Relaxed point defects in Ba4SrHf5O15 (R-3m)

Each is one defect in a periodic cell, named by the atoms that it adds and removes. Nearby atoms may have rearranged, and its site needn't be the most stable one. Unless it was free, the lattice is the bulk crystal's, which may come from another functional.

Ba in place of one Hf atom (Ba13Hf14O45Sr3, charge -1, atomic moments summing to 0.9 μB), loosely relaxed in r2SCAN:
75
Lattice="-8.8381 -5.1027 0 -8.8381 5.1027 0 -2.946 -1.7009 -12.0203" pbc="T T T"
O -13.162 -4.398 -12.019
O -12.578 1.256 -12.008
O -16.066 -3.838 -11.927
O -18.093 -1.817 -11.918
O -10.002 0.531 -11.938
Hf -17.716 -0.058 -10.773
Hf -11.721 0.011 -10.793
Hf -5.892 0.078 -10.77
O -8.632 -3.338 -9.801
O -4.454 -1.051 -9.777
O -13.377 -0.729 -9.739
O -10.439 -5.859 -9.623
Ba -11.776 -3.386 -9.619
O -14.583 -3.333 -9.626
O -10.305 -1.005 -9.645
Ba -8.833 1.693 -9.591
O -16.357 -0.919 -9.455
O -7.334 -0.689 -9.488
O -11.616 1.605 -9.452
Ba -14.706 1.686 -9.463
Hf -14.736 -1.675 -8.426
Hf -8.805 -1.703 -8.447
Hf -11.789 3.382 -8.413
O -11.877 -5.096 -7.256
O -10.281 -2.62 -7.286
O -7.361 -2.61 -7.266
O -13.211 -2.487 -7.256
O -16.15 -2.601 -7.199
O -4.445 -2.553 -7.243
Ba -17.68 -0.009 -7.167
O -14.701 0.018 -7.227
Ba -11.761 -0.009 -7.179
O -8.886 -0.019 -7.221
Ba -5.899 0.021 -7.175
O -10.29 2.635 -7.194
Hf -11.776 -3.415 -6.037
Hf -5.882 -3.382 -5.981
Hf -8.853 1.706 -6.01
O -10.248 -4.189 -4.882
O -11.81 -1.716 -4.864
O -6.032 -1.652 -4.91
O -10.298 0.774 -4.864
Ba -14.726 -1.704 -4.806
Ba -8.847 -1.698 -4.824
O -16.156 0.817 -4.842
O -13.24 0.89 -4.8
O -7.387 0.899 -4.837
O -4.428 0.866 -4.838
O -8.837 3.408 -4.815
Ba -2.938 -1.691 -4.684
Hf -17.645 0.017 -3.595
Hf -11.78 -0.041 -3.602
Hf -5.934 0.027 -3.609
O -4.642 -1.021 -2.611
O -1.491 -0.599 -2.538
O -11.532 1.558 -2.493
Ba -11.8 -3.424 -2.448
O -8.66 -3.387 -2.394
O -10.38 -1.024 -2.398
O -16.238 -0.925 -2.373
O -13.302 -0.79 -2.384
O -7.464 -0.702 -2.385
Ba -14.701 1.679 -2.4
O -5.798 1.704 -2.38
Ba -8.852 1.76 -2.377
Hf -14.736 -1.713 -1.159
Hf -8.828 -1.704 -1.218
Ba -3.016 -1.686 -0.854
Sr -11.659 -0.143 -0.077
O -3.667 0.509 -0.099
Sr -8.77 -4.966 -0.031
O -7.269 -2.416 -0.009
O -8.998 0.003 -0.006
Sr -6.097 -0.004 -0.037
O -13.281 1.654 -0.043

Sr in place of one O atom (Ba12Hf15O44Sr4, charge +2), loosely relaxed in r2SCAN:
75
Lattice="-8.8381 -5.1027 0 -8.8381 5.1027 0 -2.946 -1.7009 -12.0203" pbc="T T T"
O -13.102 -4.469 -12
O -16.151 -4.167 -12.006
O -6.075 -1.729 -11.987
O -13.359 0.732 -11.962
O -16.172 0.843 -12.008
O -10.413 1.163 -12.017
Sr -3.852 -2.179 -11.352
Hf -8.751 -5.051 -10.774
Hf -11.756 -0.062 -10.81
Hf -5.95 0.053 -10.789
O -19.259 -0.956 -9.912
O -13.235 -0.93 -9.667
O -10.275 -0.844 -9.66
O -7.412 -0.82 -9.65
Ba -8.857 1.727 -9.651
O -14.71 -3.384 -9.65
Ba -11.766 -3.433 -9.644
O -8.838 -3.405 -9.604
O -16.19 -0.857 -9.628
O -4.53 -0.897 -9.503
Ba -14.838 1.62 -9.464
O -11.891 1.625 -9.522
Hf -14.687 -1.729 -8.416
Hf -8.832 -1.665 -8.41
Hf -11.757 3.395 -8.363
O -11.694 -5.091 -7.256
O -7.315 -2.546 -7.251
O -10.247 2.581 -7.256
O -13.221 -2.567 -7.226
O -16.164 -2.537 -7.203
O -10.275 -2.545 -7.204
Ba -17.646 0.003 -7.176
O -14.674 0.011 -7.248
Ba -11.759 -0.009 -7.206
O -8.811 -0.002 -7.198
Ba -5.879 -0.003 -7.202
O -13.183 2.571 -7.139
Hf -11.752 -3.397 -6.012
Hf -14.697 1.702 -6.015
Hf -8.799 1.696 -6.015
O -16.204 0.832 -4.89
O -10.302 -4.284 -4.781
Ba -14.678 -1.703 -4.836
O -11.73 -1.712 -4.811
Ba -8.798 -1.697 -4.815
O -5.883 -1.697 -4.82
O -13.237 0.839 -4.79
O -4.389 0.849 -4.812
O -10.281 0.851 -4.809
O -7.328 0.891 -4.792
Ba -11.742 3.396 -4.839
O -8.86 3.397 -4.796
Hf -17.637 -0.009 -3.656
Hf -11.727 -0.035 -3.614
Hf -5.874 0.005 -3.624
Ba -14.557 1.761 -2.55
O -8.703 -3.359 -2.477
O -16.035 -0.837 -2.538
Ba -11.688 -3.429 -2.392
O -13.171 -0.91 -2.404
O -4.383 -0.888 -2.433
O -7.336 -0.827 -2.42
O -11.755 1.681 -2.394
Ba -8.796 1.727 -2.392
O -10.298 -0.849 -2.34
O -5.86 1.61 -2.291
O -10.166 4.302 -2.196
Hf -14.603 -1.777 -1.255
Hf -8.796 -1.649 -1.218
Hf -11.804 3.359 -1.239
Sr -16.616 0.46 -0.659
O -7.189 -2.418 -0.067
Sr -5.817 -0.147 -0.029
O -8.746 0.022 -0.03
Sr -11.802 0.097 -0.009

Sr in place of one O atom (Ba12Hf15O44Sr4, charge +4), loosely relaxed in r2SCAN:
75
Lattice="-8.8381 -5.1027 0 -8.8381 5.1027 0 -2.946 -1.7009 -12.0203" pbc="T T T"
O -13.232 -4.346 -12.013
Sr -8.858 -1.792 -11.993
O -6.149 -1.781 -11.972
O -13.368 0.806 -11.957
O -10.323 1.278 -12.017
O -16.234 -4.028 -11.92
O -10.171 -4.048 -11.947
Sr -3.772 -2.004 -11.667
Hf -11.773 0.003 -10.805
Hf -5.979 0.075 -10.786
Hf -8.735 -4.881 -10.587
O -19.135 -0.98 -9.997
O -16.203 -0.898 -9.659
O -13.216 -0.887 -9.663
O -10.246 -0.836 -9.719
O -14.682 -3.385 -9.619
Ba -11.823 -3.379 -9.616
O -8.708 -3.299 -9.567
O -4.467 -0.877 -9.627
O -7.39 -0.769 -9.585
O -11.866 1.71 -9.633
Ba -14.715 1.703 -9.481
Ba -8.84 1.698 -9.549
Hf -14.701 -1.715 -8.423
Hf -8.83 -1.604 -8.355
Hf -11.762 3.407 -8.425
O -11.687 -5.074 -7.29
O -14.715 0.02 -7.262
O -10.266 2.595 -7.261
O -16.176 -2.52 -7.189
O -13.233 -2.543 -7.213
O -10.293 -2.514 -7.201
O -7.338 -2.517 -7.219
Ba -11.773 0.005 -7.195
O -8.834 0.043 -7.185
Ba -5.859 0.021 -7.224
O -13.208 2.571 -7.231
Ba -8.812 -5.084 -7.086
Hf -14.715 1.698 -6.067
Hf -11.765 -3.395 -6.012
Hf -8.816 1.721 -5.99
Ba -14.696 -1.693 -4.899
O -5.864 -1.707 -4.867
O -11.806 -1.734 -4.771
Ba -8.83 -1.702 -4.811
O -16.2 0.849 -4.822
O -13.231 0.834 -4.832
O -10.293 0.822 -4.794
O -4.394 0.827 -4.81
O -7.334 0.909 -4.769
Ba -11.734 3.393 -4.85
O -8.877 3.41 -4.779
O -10.275 -4.233 -4.73
Hf -5.887 -0.055 -3.674
Hf -11.751 -0.054 -3.602
Hf -17.645 -0.043 -3.577
Ba -5.718 -3.287 -2.748
O -4.419 -0.976 -2.463
O -16.058 -0.947 -2.503
O -7.373 -0.928 -2.475
Ba -11.683 -3.49 -2.409
O -10.312 -0.939 -2.375
O -11.712 1.641 -2.403
Ba -8.882 1.674 -2.426
O -13.28 -0.782 -2.263
O -8.639 -3.568 -2.174
O -5.786 1.425 -2.21
O -10.287 4.242 -2.25
Hf -14.635 -2.001 -1.349
Hf -8.798 -1.687 -1.184
Hf -11.877 3.289 -1.24
Sr -16.082 0.46 -0.582
O -8.791 0.075 -0.078
O -13.372 2.152 -0.143
Sr -11.646 0.021 -0.033

Sr in place of one O atom (Ba12Hf15O44Sr4, charge -2), loosely relaxed in r2SCAN:
75
Lattice="-8.8381 -5.1027 0 -8.8381 5.1027 0 -2.946 -1.7009 -12.0203" pbc="T T T"
Sr -14.848 -1.693 -11.988
O -11.737 -1.661 -11.988
Sr -8.936 -1.664 -11.962
Sr -11.851 3.333 -12.002
O -16.022 0.691 -11.888
O -10.222 0.8 -11.904
O -13.052 -4.35 -11.725
Hf -17.673 -0.001 -10.814
Hf -11.806 0.015 -10.805
Hf -5.9 0.012 -10.787
O -7.516 -0.826 -9.854
O -10.452 -5.906 -9.761
O -13.365 -0.845 -9.725
O -14.763 -3.42 -9.569
O -8.879 -3.428 -9.638
O -16.291 -0.92 -9.569
O -10.419 -0.892 -9.599
Ba -14.704 1.691 -9.646
O -11.797 1.721 -9.612
Ba -8.854 1.729 -9.614
Ba -11.78 -3.362 -9.504
O -4.557 -0.909 -9.499
Hf -8.831 -1.687 -8.548
Hf -14.748 -1.687 -8.406
Hf -2.954 -1.675 -8.417
O -7.16 -2.588 -7.544
O -8.841 0.183 -7.43
O -11.774 -5.069 -7.206
Ba -8.833 -5.097 -7.192
O -16.177 -2.501 -7.153
O -13.228 -2.516 -7.222
O -10.286 -2.546 -7.22
O -14.715 -0.013 -7.235
Ba -11.774 0.015 -7.163
Ba -5.729 0.13 -7.221
O -13.156 2.528 -7.169
O -10.277 2.656 -7.243
Hf -14.685 1.691 -6.066
Hf -8.862 1.753 -6.012
Hf -11.728 -3.331 -5.939
Ba -8.24 -1.491 -5.652
O -7.396 -4.236 -4.8
Ba -14.761 -1.708 -4.789
O -5.756 -1.692 -4.799
Ba -2.955 -1.648 -4.804
O -13.297 0.831 -4.837
O -10.369 0.909 -4.786
O -7.355 0.916 -4.809
O -8.857 3.438 -4.814
O -10.371 -4.278 -4.707
O -11.925 -1.678 -4.722
O -4.448 0.852 -4.744
Sr -9.774 -2.116 -3.565
Hf -5.98 -0.048 -3.562
Hf -11.932 0.092 -3.555
Hf -17.695 -0.023 -3.53
O -7.594 -0.906 -2.502
Ba -5.974 -3.384 -2.398
O -1.567 -0.899 -2.431
O -13.39 -0.801 -2.403
Ba -8.877 1.663 -2.4
Ba -12.071 -3.553 -2.254
O -16.279 -0.988 -2.35
O -5.935 1.613 -2.26
O -11.838 1.688 -2.316
O -4.589 -0.902 -2.208
O -8.775 -3.644 -2.024
Hf -14.778 -1.697 -1.164
Hf -11.809 3.385 -1.152
Hf -8.809 -1.747 -0.93
O -7.056 -2.329 -0.078
O -13.125 -2.389 -0.027
O -14.809 0.019 -0.014
O -2.916 0.029 -0.004
O -10.196 2.675 -0.041

Sr in place of one O atom (Ba12Hf15O44Sr4, charge -4), loosely relaxed in r2SCAN:
75
Lattice="-8.8381 -5.1027 0 -8.8381 5.1027 0 -2.946 -1.7009 -12.0203" pbc="T T T"
O -10.223 -4.102 -11.981
O -17.891 -1.699 -12.007
O -12.052 -1.698 -12.006
Sr -8.822 -1.699 -12.008
O -13.153 1.065 -11.968
Sr -14.749 -1.73 -11.945
Hf -5.871 -0.013 -10.948
Hf -17.658 -0.005 -10.824
Hf -11.77 -0.013 -10.823
O -4.265 -1.117 -10.003
O -14.639 -3.343 -9.819
O -16.15 -0.905 -9.777
O -7.501 -0.826 -9.8
O -10.34 -1.007 -9.731
Ba -14.727 1.599 -9.67
O -10.254 -5.915 -9.615
Ba -11.768 -3.398 -9.632
O -8.721 -3.423 -9.618
O -13.258 -0.772 -9.603
O -11.584 1.625 -9.617
Ba -8.781 1.716 -9.602
Hf -11.692 3.358 -8.468
Hf -14.715 -1.719 -8.414
Hf -8.85 -1.681 -8.447
Ba -5.589 -0.363 -7.969
O -16.401 -2.378 -7.378
O -11.694 -5.143 -7.255
O -10.334 -2.544 -7.267
O -8.956 0.016 -7.268
O -13.208 2.464 -7.268
Ba -8.855 -5.079 -7.199
O -7.368 -2.467 -7.222
Ba -11.782 0.007 -7.19
O -14.809 0.09 -7.239
O -10.323 2.585 -7.177
Sr -5.899 1.55 -6.098
Hf -11.818 -3.396 -6.032
Hf -5.888 -3.309 -6.044
Hf -8.852 1.718 -5.997
Ba -2.948 -1.661 -4.85
O -10.263 -4.217 -4.78
O -7.369 -4.194 -4.789
Ba -8.838 -1.67 -4.849
O -10.339 0.874 -4.788
O -13.218 0.972 -4.768
O -8.855 3.43 -4.762
O -11.736 -1.663 -4.744
O -5.936 -1.731 -4.695
Ba -14.664 -1.212 -4.602
O -7.575 0.725 -4.563
O -4.22 0.737 -4.597
Hf -8.855 -5.059 -3.596
Hf -11.726 0.033 -3.578
Hf -5.887 -0.005 -3.535
Ba -11.779 -3.379 -2.431
O -8.714 -3.374 -2.37
Ba -5.886 -3.341 -2.368
O -10.306 -0.881 -2.38
Ba -8.811 1.712 -2.403
O -5.791 1.72 -2.357
O -4.455 -0.976 -2.348
O -16.278 -0.88 -2.31
O -13.274 -0.704 -2.314
O -1.484 -0.728 -2.329
O -11.637 1.703 -2.342
O -7.323 -0.756 -2.201
Hf -14.736 -1.689 -1.17
Hf -8.826 -1.678 -1.176
Hf -2.936 -1.693 -1.195
O -10.227 -2.713 -0.09
O -3.216 -0.01 -0.064
O -13.185 -2.366 -0.035
Sr -17.669 0.002 -0.049
O -13.166 2.385 -0.03
O -7.273 2.357 -0.024

Sr in place of one O atom (Ba12Hf15O44Sr4, charge +3, atomic moments summing to 0.4 μB), loosely relaxed in r2SCAN:
75
Lattice="-8.8381 -5.1027 0 -8.8381 5.1027 0 -2.946 -1.7009 -12.0203" pbc="T T T"
O -13.097 -4.488 -12.012
O -16.175 -4.111 -11.974
O -6.103 -1.749 -11.973
O -13.358 0.726 -11.964
O -10.386 1.194 -12.017
Sr -3.856 -2.186 -11.363
Hf -11.756 -0.059 -10.798
Hf -5.958 0.05 -10.794
Hf -8.769 -4.995 -10.727
O -19.245 -0.97 -9.96
O -16.205 -0.899 -9.674
O -13.238 -0.926 -9.671
O -10.268 -0.86 -9.673
O -14.689 -3.399 -9.64
Ba -11.792 -3.427 -9.626
O -8.812 -3.407 -9.592
O -7.412 -0.816 -9.643
Ba -8.852 1.71 -9.609
O -4.528 -0.9 -9.514
Ba -14.82 1.628 -9.458
O -11.886 1.624 -9.526
Hf -14.699 -1.735 -8.423
Hf -8.83 -1.65 -8.39
Hf -11.76 3.396 -8.367
O -11.688 -5.085 -7.269
O -14.692 0.013 -7.266
O -10.25 2.589 -7.252
O -13.225 -2.556 -7.224
O -16.169 -2.534 -7.199
O -10.275 -2.537 -7.197
O -7.317 -2.541 -7.247
Ba -17.649 -0.002 -7.156
Ba -11.764 -0.011 -7.193
O -8.818 0.017 -7.214
Ba -5.876 0 -7.207
O -13.187 2.572 -7.15
Hf -11.757 -3.395 -6.014
Hf -14.702 1.694 -6.027
Hf -8.804 1.697 -6.005
Ba -14.681 -1.7 -4.861
O -16.204 0.824 -4.891
O -10.301 -4.286 -4.774
O -11.756 -1.727 -4.778
Ba -8.803 -1.697 -4.821
O -5.884 -1.717 -4.804
O -13.243 0.828 -4.8
O -10.283 0.834 -4.809
O -4.391 0.836 -4.825
O -7.329 0.89 -4.788
Ba -11.748 3.391 -4.843
O -8.862 3.391 -4.777
Hf -17.637 -0.008 -3.654
Hf -11.742 -0.033 -3.608
Hf -5.87 -0.009 -3.647
Ba -14.553 1.774 -2.593
O -8.68 -3.353 -2.475
O -16.016 -0.83 -2.527
Ba -11.673 -3.441 -2.394
O -4.386 -0.89 -2.431
O -7.331 -0.804 -2.408
O -11.726 1.707 -2.428
Ba -8.823 1.722 -2.399
O -10.303 -0.85 -2.339
O -13.189 -0.827 -2.322
O -5.815 1.605 -2.295
O -10.147 4.323 -2.157
Hf -14.627 -1.835 -1.288
Hf -8.794 -1.64 -1.225
Hf -11.81 3.352 -1.24
Sr -16.601 0.488 -0.679
O -7.173 -2.412 -0.066
Sr -5.825 -0.133 -0.042
O -8.778 0.019 -0.024
Sr -11.729 0.098 -0.003
O -13.24 2.443 -0.031

Sr in place of one O atom (Ba12Hf15O44Sr4, charge -3, atomic moments summing to 0.7 μB), loosely relaxed in r2SCAN:
75
Lattice="-8.8381 -5.1027 0 -8.8381 5.1027 0 -2.946 -1.7009 -12.0203" pbc="T T T"
O -10.235 -4.118 -11.982
O -17.884 -1.702 -12.005
Sr -14.752 -1.725 -11.974
O -12.049 -1.699 -12.005
Sr -8.829 -1.709 -11.992
O -13.156 1.063 -11.972
Hf -5.876 -0.008 -10.949
Hf -17.662 -0.006 -10.827
Hf -11.769 -0.011 -10.829
O -4.279 -1.095 -9.977
O -14.64 -3.355 -9.804
O -16.149 -0.912 -9.776
O -7.48 -0.829 -9.781
O -10.331 -1.002 -9.733
Ba -14.73 1.605 -9.681
Ba -11.772 -3.405 -9.64
O -8.728 -3.421 -9.629
O -19.091 -0.819 -9.612
O -13.254 -0.774 -9.601
O -11.59 1.632 -9.623
Ba -8.784 1.709 -9.608
Hf -11.685 3.355 -8.467
Hf -14.717 -1.701 -8.437
Hf -8.855 -1.689 -8.448
Ba -5.6 -0.388 -7.931
O -16.385 -2.397 -7.376
O -11.707 -5.154 -7.252
O -10.339 -2.55 -7.267
O -8.938 0.007 -7.262
O -13.21 2.465 -7.269
Ba -8.851 -5.084 -7.2
O -7.367 -2.488 -7.235
Ba -11.785 -0.001 -7.193
O -14.805 0.074 -7.243
O -10.317 2.571 -7.187
Sr -5.91 1.56 -6.075
Hf -11.815 -3.394 -6.034
Hf -5.889 -3.323 -6.042
Hf -8.862 1.717 -5.995
Ba -8.84 -1.67 -4.851
O -10.262 -4.219 -4.793
O -7.361 -4.193 -4.786
Ba -2.946 -1.662 -4.843
O -10.344 0.879 -4.798
O -13.219 0.972 -4.773
O -8.853 3.431 -4.768
O -11.733 -1.663 -4.742
O -5.929 -1.694 -4.748
Ba -14.649 -1.208 -4.569
O -7.58 0.731 -4.553
O -4.227 0.741 -4.602
Hf -8.857 -5.057 -3.595
Hf -11.723 0.036 -3.577
Hf -5.89 -0.003 -3.519
Ba -11.78 -3.375 -2.434
O -8.721 -3.367 -2.379
Ba -5.889 -3.34 -2.361
O -10.301 -0.871 -2.382
Ba -8.814 1.72 -2.395
O -5.792 1.733 -2.37
O -4.461 -0.969 -2.348
O -16.269 -0.872 -2.315
O -13.268 -0.698 -2.307
O -1.483 -0.726 -2.331
O -11.641 1.712 -2.348
O -7.31 -0.76 -2.194
Hf -14.738 -1.688 -1.164
Hf -8.829 -1.679 -1.176
Hf -2.935 -1.692 -1.196
O -10.232 -2.714 -0.089
O -3.209 -0.001 -0.064
Sr -8.835 -5.091 -0.043
O -13.175 -2.372 -0.039
O -13.167 2.392 -0.03
O -7.267 2.358 -0.022

Sr in place of one Hf atom (Ba12Hf14O45Sr4, charge -2), loosely relaxed in r2SCAN:
75
Lattice="-8.8381 -5.1027 0 -8.8381 5.1027 0 -2.946 -1.7009 -12.0203" pbc="T T T"
O -16.058 -3.88 -11.977
O -18.057 -1.757 -11.981
O -10.078 0.548 -11.988
O -6.464 -1.473 -11.927
O -16.121 0.273 -11.919
O -12.798 1.236 -11.9
Hf -17.698 -0.035 -10.813
Hf -11.745 0.005 -10.814
Hf -5.913 0.037 -10.819
O -8.704 -3.376 -9.689
Ba -5.893 -3.403 -9.658
O -4.465 -0.982 -9.683
O -13.34 -0.745 -9.678
O -10.42 -5.863 -9.615
Ba -11.787 -3.402 -9.629
O -14.595 -3.346 -9.628
O -10.321 -0.996 -9.646
Ba -8.834 1.703 -9.604
O -16.353 -0.962 -9.487
O -7.384 -0.654 -9.488
O -11.594 1.619 -9.475
Hf -14.736 -1.687 -8.44
Hf -8.819 -1.698 -8.449
Hf -11.79 3.384 -8.435
O -10.295 -2.594 -7.254
O -7.354 -2.57 -7.257
O -11.846 -5.113 -7.223
Ba -8.836 -5.1 -7.205
O -16.159 -2.602 -7.196
O -13.23 -2.515 -7.238
O -14.722 0.007 -7.226
Ba -11.776 -0.012 -7.212
O -8.902 -0.012 -7.202
Ba -5.896 0.016 -7.213
O -13.252 2.536 -7.228
O -10.291 2.633 -7.182
Hf -11.777 -3.415 -6.03
Hf -5.883 -3.386 -6.022
Hf -8.853 1.706 -6.014
O -10.245 -4.187 -4.864
O -11.831 -1.735 -4.852
O -6.007 -1.658 -4.894
Ba -14.729 -1.703 -4.809
Ba -8.839 -1.701 -4.826
O -16.137 0.821 -4.846
O -10.297 0.778 -4.849
O -4.414 0.834 -4.823
O -13.228 0.9 -4.809
O -7.387 0.916 -4.817
O -8.86 3.412 -4.811
Ba -2.939 -1.694 -4.73
Hf -17.629 0.026 -3.61
Hf -11.78 -0.045 -3.607
Hf -5.932 0.021 -3.611
O -4.661 -0.992 -2.533
O -1.423 -0.562 -2.473
Ba -11.813 -3.45 -2.388
O -8.606 -3.376 -2.403
O -10.383 -1.071 -2.424
O -16.232 -0.946 -2.392
O -13.318 -0.781 -2.397
O -7.48 -0.679 -2.385
O -11.541 1.485 -2.424
Ba -14.671 1.696 -2.381
O -5.779 1.698 -2.374
Ba -8.861 1.751 -2.382
Hf -14.727 -1.704 -1.159
Hf -8.838 -1.704 -1.216
Sr -2.946 -1.694 -1.102
Sr -8.807 -5.036 -0.08
Sr -11.742 -0.039 -0.087
Sr -5.975 -0.008 -0.069
O -10.201 -2.756 -0.022
O -7.258 -2.36 -0.005
O -9.072 0.005 -0.018

Hf in place of one O atom (Ba12Hf16O44Sr3, charge +2, atomic moments summing to 1.7 μB), relaxed in r2SCAN:
75
Lattice="-8.8381 -5.1027 0 -8.8381 5.1027 0 -2.946 -1.7009 -12.0203" pbc="T T T"
O -7.383 -4.159 -11.99
O -13.31 -4.131 -11.986
O -13.377 0.705 -11.986
O -10.465 1.297 -11.992
O -7.432 0.88 -11.934
Sr -12.595 2.927 -11.459
Hf -11.759 -0.051 -10.814
Hf -17.542 0.044 -10.777
Hf -5.953 0.043 -10.789
O -19.295 -1.093 -10.17
O -13.231 -0.998 -9.716
O -7.4 -0.925 -9.672
O -10.26 -0.826 -9.678
O -14.795 -3.44 -9.563
Ba -11.771 -3.448 -9.644
O -8.947 -3.446 -9.558
O -16.186 -0.89 -9.63
O -4.493 -0.866 -9.562
Ba -8.861 1.706 -9.63
Ba -14.82 1.64 -9.497
O -11.944 1.599 -9.51
Hf -14.689 -1.74 -8.416
Hf -8.839 -1.687 -8.414
Hf -11.775 3.378 -8.403
O -11.648 -5.087 -7.293
O -14.67 0.019 -7.26
O -10.234 2.609 -7.287
O -13.22 -2.566 -7.212
O -7.333 -2.564 -7.241
O -16.161 -2.506 -7.169
O -10.287 -2.51 -7.177
O -4.353 -2.504 -7.175
Ba -11.763 -0.015 -7.202
O -8.802 0.014 -7.219
Ba -5.88 -0.003 -7.204
Ba -17.623 0.015 -7.118
Hf -11.745 -3.4 -6.01
Hf -14.7 1.701 -6.023
Hf -8.798 1.71 -6.015
O -5.869 -1.678 -4.858
O -7.348 -4.239 -4.82
Ba -14.687 -1.701 -4.832
O -11.751 -1.716 -4.807
Ba -8.795 -1.689 -4.828
O -13.226 0.822 -4.82
O -4.385 0.848 -4.811
O -10.297 0.872 -4.827
O -7.344 0.869 -4.811
Ba -11.736 3.408 -4.836
O -8.809 3.408 -4.763
O -10.269 -4.236 -4.738
Hf -17.638 -0.017 -3.561
Hf -11.722 -0.039 -3.62
Hf -5.888 0.003 -3.625
Ba -14.511 1.8 -2.618
Ba -11.713 -3.443 -2.387
O -13.144 -0.927 -2.359
O -10.244 -0.86 -2.413
O -7.329 -0.903 -2.446
O -4.4 -0.86 -2.432
O -16.074 -0.742 -2.38
O -11.779 1.657 -2.387
Ba -8.811 1.716 -2.39
O -5.951 1.646 -2.335
O -10.264 4.221 -2.329
O -8.654 -3.517 -2.202
Hf -14.608 -1.769 -1.231
Hf -8.794 -1.68 -1.193
Hf -11.814 3.356 -1.246
Hf -16.298 0.51 -0.578
O -8.655 0.06 -0.075
O -7.289 -2.506 -0.029
Sr -5.811 -0.128 -0.005
Sr -11.668 -0.005 -0.035
O -3.068 0.028 -0.035

Hf in place of one O atom (Ba12Hf16O44Sr3, charge +4), loosely relaxed in r2SCAN:
75
Lattice="-8.8381 -5.1027 0 -8.8381 5.1027 0 -2.946 -1.7009 -12.0203" pbc="T T T"
O -17.743 -1.699 -12.017
Sr -8.773 -1.717 -11.994
O -10.51 -4.364 -11.895
O -7.512 0.735 -11.91
Sr -11.69 3.349 -11.944
Sr -15.497 -2.108 -11.307
Hf -11.825 -0.037 -10.856
Hf -8.902 -5.052 -10.778
Hf -5.964 -0.099 -10.762
O -10.282 -0.851 -9.773
O -4.314 -0.767 -9.779
O -11.878 1.703 -9.765
O -8.939 -3.378 -9.662
O -7.317 -1.007 -9.687
O -13.258 -0.944 -9.655
Ba -11.835 -3.397 -9.588
O -19.143 -0.926 -9.638
Ba -14.752 1.632 -9.625
O -14.79 -3.494 -9.538
O -16.255 -0.791 -9.531
Ba -9.007 1.634 -9.524
Hf -2.969 -1.684 -8.454
Hf -8.86 -1.735 -8.431
Hf -14.702 -1.704 -8.316
O -11.777 -5.102 -7.252
O -4.437 -2.55 -7.267
Ba -11.795 0.002 -7.306
O -8.81 0.014 -7.304
O -10.331 2.51 -7.268
O -7.388 -2.571 -7.249
O -16.185 -2.537 -7.18
O -13.245 -2.542 -7.181
O -10.328 -2.503 -7.218
Ba -17.693 -0.02 -7.212
O -14.676 -0.005 -7.203
Ba -5.888 -0.011 -7.193
Hf -8.823 1.695 -6.06
Hf -11.762 -3.434 -6.014
Hf -5.92 -3.376 -6.041
Ba -14.743 -1.732 -4.861
Ba -8.781 -1.707 -4.872
Ba -2.905 -1.671 -4.86
O -10.306 0.805 -4.921
O -10.31 -4.283 -4.79
O -7.385 -4.214 -4.845
O -5.87 -1.699 -4.823
O -13.311 0.838 -4.758
O -7.354 0.819 -4.809
O -4.401 0.835 -4.845
O -8.835 3.401 -4.829
O -11.776 -1.749 -4.727
Hf -11.775 0.027 -3.844
Hf -17.64 0.018 -3.621
Hf -5.805 -0.017 -3.629
Ba -8.599 1.841 -2.604
O -4.281 -0.869 -2.474
O -15.986 -0.78 -2.513
Ba -11.754 -3.397 -2.392
O -8.869 -3.369 -2.41
Ba -14.613 1.681 -2.409
O -11.536 1.663 -2.445
O -5.784 1.746 -2.418
O -7.164 -0.904 -2.303
O -10.117 4.214 -2.271
O -12.584 -0.657 -1.967
Hf -8.623 -1.775 -1.248
Hf -14.792 -1.745 -1.151
Hf -2.895 -1.67 -1.221
Hf -10.774 0.198 -1.13
O -10.566 -1.792 -0.354
O -8.829 0.121 -0.283
O -10.49 2.142 -0.107
O -7.501 2.679 -0.114
O -4.531 -2.429 -0.037
O -2.77 0.019 -0.041
